Relaxed structures: Zr3Ni4Ge4

In Zr3Ni4Ge4, every Ni atom was replaced by Co, Ir or Pt. Each began in the structure of Zr3Ni4Ge4, and the atoms and the lattice relaxed within its symmetry.

Zr3Ni4Ge4 (Immm), relaxed in PBEsol (Quantum ESPRESSO):
{"group": "Immm", "cell": {"a": 3.893, "b": 6.462, "c": 12.851}, "sites": [["Ge", "4h", 0, 0.1996, 0.5], ["Ge", "4i", 0, 0, 0.2137], ["Ni", "8l", 0, 0.3011, 0.323], ["Zr", "2a", 0, 0, 0], ["Zr", "4j", 0, 0.5, 0.1275]]}

Zr3Co4Ge4 (Immm), relaxed in PBEsol (Quantum ESPRESSO):
{"group": "Immm", "cell": {"a": 3.805, "b": 6.539, "c": 12.804}, "sites": [["Co", "8l", 0, 0.2998, 0.3228], ["Ge", "4h", 0, 0.1998, 0.5], ["Ge", "4i", 0, 0, 0.2149], ["Zr", "2a", 0, 0, 0], ["Zr", "4j", 0, 0.5, 0.1287]]}

Zr3Ir4Ge4 (Immm), relaxed in PBEsol (Quantum ESPRESSO):
{"group": "Immm", "cell": {"a": 3.934, "b": 6.97, "c": 13.191}, "sites": [["Ge", "4h", 0, 0.1927, 0.5], ["Ge", "4i", 0, 0, 0.2171], ["Ir", "8l", 0, 0.2961, 0.3259], ["Zr", "2a", 0, 0, 0], ["Zr", "4j", 0, 0.5, 0.1237]]}

Zr3Pt4Ge4 (Immm), relaxed in PBEsol (Quantum ESPRESSO):
{"group": "Immm", "cell": {"a": 4.062, "b": 6.87, "c": 13.299}, "sites": [["Ge", "4h", 0, 0.1908, 0.5], ["Ge", "4i", 0, 0, 0.2116], ["Pt", "8l", 0, 0.2937, 0.3255], ["Zr", "2a", 0, 0, 0], ["Zr", "4j", 0, 0.5, 0.122]]}

Zr3Pt4Ge4 (Immm), held on the lattice of Zr3Ni4Ge4, relaxed in r2SCAN (VASP):
{"group": "Immm", "cell": {"a": 3.916, "b": 6.5, "c": 12.94}, "sites": [["Ge", "4h", 0, 0.1912, 0.5], ["Ge", "4i", 0, 0, 0.21], ["Pt", "8l", 0, 0.2927, 0.3266], ["Zr", "2a", 0, 0, 0], ["Zr", "4j", 0, 0.5, 0.1203]]}

Zr3Pt4Ge4 (Immm), held on the lattice of Zr3Ni4Ge4, relaxed in PBEsol (Quantum ESPRESSO):
{"group": "Immm", "cell": {"a": 3.893, "b": 6.462, "c": 12.851}, "sites": [["Ge", "4h", 0, 0.1914, 0.5], ["Ge", "4i", 0, 0, 0.2101], ["Pt", "8l", 0, 0.2931, 0.3263], ["Zr", "2a", 0, 0, 0], ["Zr", "4j", 0, 0.5, 0.1197]]}
